Relaxed structures from a DFT study of gaseous CoCl(tmeda); name: chloro(tetramethylethylenediamine)cobalt

They can include metastable forms and fragments. An ion may have rearranged or come apart. Learned potentials proposed many of the starting structures.

The cation of CoCl(tmeda) (6 C, 1 Cl, 1 Co, 16 H and 2 N atoms, charge +1, quartet), relaxed in ωB97X-D3(BJ):
26
pbc="F F F"
Co 0.653 0.953 1.037
Cl 1.332 2.235 2.553
C -0.607 -1.489 1.795
N 0.456 -1.072 0.847
C 1.701 -1.822 1.134
C 0.031 -1.26 -0.567
C -0.934 -0.158 -0.995
N -0.348 1.186 -0.734
C -1.406 2.221 -0.646
C 0.63 1.561 -1.784
H -1.527 -0.91 1.626
H -0.834 -2.561 1.671
H -0.267 -1.308 2.823
H 2.007 -1.633 2.172
H 2.502 -1.485 0.461
H 1.542 -2.904 0.994
H 0.935 -1.243 -1.192
H -0.437 -2.25 -0.699
H -1.874 -0.23 -0.43
H -1.189 -0.267 -2.062
H -2.106 1.971 0.164
H -0.944 3.193 -0.425
H -1.96 2.29 -1.596
H 1.432 0.813 -1.849
H 0.132 1.636 -2.765
H 1.078 2.533 -1.533
